Relaxed point defects in ZnSiO3 (C2/c)

Each is one defect in a periodic cell, named by the atoms that it adds and removes. Nearby atoms may have rearranged, and its site needn't be the most stable one. Unless it was free, the lattice is the bulk crystal's, which may come from another functional.

One interstitial Na atom (NaO48Si16Zn16, charge +1), relaxed in r2SCAN:
81
Lattice="-9.7986 0 0.0223 -3.8952 0 9.8456 -1.9476 9.2044 4.9228" pbc="T T T"
O -8.79 0.812 0.711
Si -3.305 0.748 1.084
Si -7.276 0.71 1.293
Zn -10.167 2.172 1.263
O -1.799 0.783 1.723
O -6.755 2.05 2.063
O -2.331 4.551 2.723
O -9.758 2.457 3.135
O -4.865 3.957 3.216
Na -4.846 1.76 3.339
Zn -11.217 0.971 3.696
Si -9.368 3.928 3.73
Si -3.364 3.955 3.825
Zn -6.277 5.481 3.771
Zn -7.37 2.01 3.937
O -2.863 2.449 4.239
O -7.848 3.861 4.337
O -7.686 7.019 4.349
O -8.268 0.398 4.896
O -10.353 4.327 4.96
O -3.362 4.823 5.199
O -5.97 2.112 5.425
O -10.75 0.84 5.628
O -10.831 6.808 5.568
O -5.919 5.317 5.726
Si -5.312 0.734 5.979
Zn -12.19 2.194 6.134
Zn -2.441 8.209 6.121
Si -9.237 0.79 6.234
Zn -7.171 3.596 6.231
Si -10.31 5.416 6.199
Zn -7.345 6.708 6.206
Si -4.398 5.386 6.318
O -3.824 0.856 6.624
O -8.646 2.159 6.835
O -8.79 5.448 6.783
O -3.895 6.852 6.769
O -6.289 0.023 7.056
O -6.185 9.17 7.106
O -9.238 8.795 7.435
O -11.271 4.965 7.451
O -4.366 4.413 7.628
O -11.779 2.44 7.993
O -6.772 6.84 8.072
O -11.745 8.378 8.093
O -6.874 3.779 8.183
Si -6.181 8.268 8.483
Zn -13.191 1.02 8.606
Si -11.261 3.824 8.638
Zn -13.098 6.975 8.619
Zn -8.303 2.448 8.734
Zn -8.284 5.564 8.7
Si -10.229 8.367 8.666
Si -5.354 3.824 8.783
O -4.689 8.387 9.118
O -9.742 3.76 9.25
O -4.811 2.381 9.258
O -9.689 7.031 9.355
O -7.173 9.026 9.537
O -10.173 0.3 9.917
O -12.242 4.245 9.887
O -5.328 4.816 10.076
O -12.692 6.771 10.471
O -7.865 2.191 10.635
O -7.836 5.408 10.621
Si -12.216 5.364 11.093
Zn -14.083 8.196 11.084
Zn -9.362 3.646 11.21
Si -6.315 5.452 11.202
Zn -9.262 6.73 11.198
O -5.786 6.914 11.642
O -10.69 5.355 11.674
O -13.226 4.977 12.326
O -11.162 8.866 12.338
O -8.75 6.928 13.042
O -13.65 8.404 13.014
Si -8.194 8.397 13.387
Zn -15.074 7.074 13.536
Si -12.122 8.414 13.598
O -6.686 8.46 14.007
O -9.171 9.137 14.456

One interstitial Na atom (NaO48Si16Zn16, charge -1), loosely relaxed in r2SCAN:
81
Lattice="-9.7986 0 0.0223 -3.8952 0 9.8456 -1.9476 9.2044 4.9228" pbc="T T T"
O -6.425 0.162 0.129
O -8.937 0.784 0.716
Si -3.459 0.818 1.14
Si -7.403 0.757 1.288
O -1.938 0.886 1.724
O -6.837 2.19 1.76
O -4.437 0.234 2.313
O -2.488 4.453 2.685
O -9.897 2.449 3.055
O -4.991 3.801 3.235
Zn -6.484 2.426 3.624
Si -9.327 3.873 3.573
Zn -1.496 1.021 3.674
Zn -6.45 5.513 3.703
Si -3.472 3.894 3.838
O -7.784 3.838 4.031
O -2.902 2.46 4.328
O -7.894 6.927 4.279
O -10.262 4.369 4.819
O -8.4 0.249 5.053
O -3.436 4.996 5.062
O -6.026 1.884 5.382
O -10.909 6.804 5.548
O -10.886 0.789 5.649
O -5.942 5.436 5.631
Si -5.45 0.489 5.981
Si -10.347 5.393 6.095
Zn -7.426 6.707 6.115
Zn -2.424 8.339 6.118
Zn -12.21 2.171 6.226
Na -7.526 3.692 6.152
Si -4.444 5.622 6.224
Si -9.368 0.731 6.277
Zn -4.737 2.992 6.402
O -3.962 7.134 6.484
O -3.938 0.641 6.6
O -8.873 5.505 6.74
O -8.867 2.109 6.892
O -6.462 0.05 7.16
O -11.329 4.78 7.256
O -9.357 8.984 7.528
O -4.427 5.194 7.881
O -6.856 6.931 7.914
O -11.732 2.32 8.109
O -11.848 8.376 8.108
O -6.875 3.947 8.222
Zn -3.507 6.982 8.498
Si -6.336 8.345 8.452
Zn -3.48 0.999 8.567
Zn -8.24 2.532 8.619
Si -11.245 3.794 8.571
Zn -8.311 5.593 8.643
Si -5.334 4.028 8.723
Si -10.336 8.415 8.713
O -9.722 3.86 9.144
O -4.832 8.41 9.07
O -4.732 2.558 9.161
O -9.761 7.012 9.262
O -12.24 4.332 9.748
O -7.373 8.676 9.662
O -5.373 4.797 10.17
O -12.787 6.821 10.423
O -7.905 2.252 10.498
O -7.924 5.413 10.616
Zn -4.43 2.257 11.025
Si -12.26 5.407 10.984
Zn -4.407 8.17 11.029
Zn -9.301 3.65 11.097
Zn -9.337 6.781 11.13
Si -6.411 5.416 11.225
O -10.739 5.408 11.585
O -5.898 6.872 11.69
O -13.278 4.93 12.17
O -11.311 8.809 12.388
O -8.874 6.933 13.019
O -13.816 8.401 13.016
Zn -5.442 7.067 13.536
Si -8.347 8.386 13.474
Si -12.297 8.363 13.604
O -6.807 8.511 13.996
O -9.326 9.059 14.585

One interstitial Na atom (NaO48Si16Zn16, atomic moments summing to 0.7 μB), loosely relaxed in r2SCAN:
81
Lattice="-9.7986 0 0.0223 -3.8952 0 9.8456 -1.9476 9.2044 4.9228" pbc="T T T"
O -8.926 0.776 0.738
Si -3.53 0.761 1.152
Zn -0.562 2.119 1.221
Si -7.396 0.761 1.32
O -1.998 0.778 1.731
O -6.862 2.181 1.86
O -4.52 0.254 2.349
O -2.468 4.453 2.55
O -9.984 2.441 3.093
O -5.056 3.914 3.114
Si -9.366 3.848 3.593
Zn -1.667 1.056 3.695
Zn -6.423 2.495 3.719
Si -3.52 3.906 3.651
Zn -6.511 5.586 3.685
O -3.107 2.416 4.107
O -7.83 3.827 4.055
O -7.951 6.965 4.316
O -5.506 8.906 4.826
O -10.3 4.284 4.916
O -3.507 4.875 4.993
O -8.299 0.221 5.052
O -5.782 2.136 5.517
O -10.931 6.801 5.505
O -10.843 0.701 5.593
O -5.965 5.531 5.587
Si -5.499 0.639 6.086
Zn -3.709 2.61 6.075
Si -10.328 5.45 6.116
Zn -2.513 8.246 6.146
Si -9.334 0.64 6.229
Zn -11.091 2.621 6.233
Na -7.403 3.71 6.157
Si -4.48 5.445 6.19
Zn -7.406 6.796 6.151
O -3.984 0.704 6.718
O -8.842 5.525 6.719
O -9.035 2.14 6.791
O -3.882 6.795 6.811
O -6.525 0.238 7.276
O -11.296 4.857 7.306
O -4.512 4.279 7.389
O -9.319 8.917 7.498
O -6.877 6.974 7.987
O -11.826 8.412 8.095
O -11.708 2.414 8.205
O -6.982 3.829 8.257
Si -6.415 8.412 8.529
Zn -13.141 1.051 8.618
Zn -8.385 2.496 8.587
Zn -8.307 5.591 8.623
Zn -3.462 7.118 8.647
Si -11.293 3.904 8.66
Si -5.444 3.85 8.714
Si -10.309 8.395 8.683
O -4.894 8.485 9.109
O -4.828 2.444 9.219
O -9.757 3.914 9.194
O -9.804 6.969 9.224
O -12.347 4.466 9.749
O -7.433 8.823 9.746
O -5.348 4.945 9.933
O -10.304 0.239 9.973
O -7.954 2.178 10.446
O -7.886 5.451 10.55
O -12.852 6.907 10.522
Si -12.347 5.472 11.046
Zn -9.352 3.565 11.076
Si -6.364 5.47 11.108
Zn -9.356 6.711 11.074
Zn -4.463 8.351 11.067
O -10.825 5.449 11.604
O -5.861 6.902 11.641
O -13.361 4.938 12.217
O -11.287 8.832 12.42
O -8.918 6.977 12.923
O -13.828 8.486 13.05
Zn -5.461 7.116 13.494
Si -8.412 8.397 13.479
Si -12.306 8.409 13.63
O -6.895 8.41 14.065
